Relaxed surfaces of LaSSe (P21/c)

Miller indices refer to the conventional cell with roughly a = 8.3 Å, b = 4.2 Å, c = 8.3 Å, beta = 90.2°. A slab's termination, or an adsorbate's site, needn't be the most stable one. Unless it was free, the lattice is the bulk crystal's, which may come from another functional.

A (102) slab (12 La, 12 S and 12 Se atoms), relaxed in r2SCAN:
36
Lattice="4.189 0 0 0 18.7617 0 0 0 26.0318" pbc="T T F"
S 0.942 6.068 8.027
S 1.153 15.449 8.027
Se 0.467 2.142 8.053
Se 1.628 11.523 8.053
La 3.011 4.574 9.228
La 3.272 13.954 9.228
La 0.903 8.532 9.336
La 1.192 17.913 9.336
Se 3.405 1.374 9.949
Se 2.879 10.755 9.949
S 3.06 7.098 10.782
S 3.224 16.479 10.782
S 1.097 4.136 11.542
S 0.998 13.517 11.542
Se 1.368 0.464 12.141
Se 0.726 9.845 12.141
La 3.275 2.682 13.037
La 1.18 6.699 12.995
La 3.009 12.063 13.037
La 0.914 16.08 12.995
Se 3.463 8.916 13.891
Se 2.821 18.297 13.891
S 3.191 5.244 14.49
S 3.092 14.625 14.49
S 0.965 2.283 15.25
S 1.129 11.664 15.25
Se 1.31 8.007 16.083
Se 0.784 17.388 16.083
La 2.997 0.848 16.695
La 3.286 10.229 16.695
La 0.917 4.807 16.804
La 1.178 14.188 16.804
S 3.036 3.313 18.005
Se 2.561 7.238 17.978
S 3.247 12.694 18.005
Se 3.722 16.619 17.978
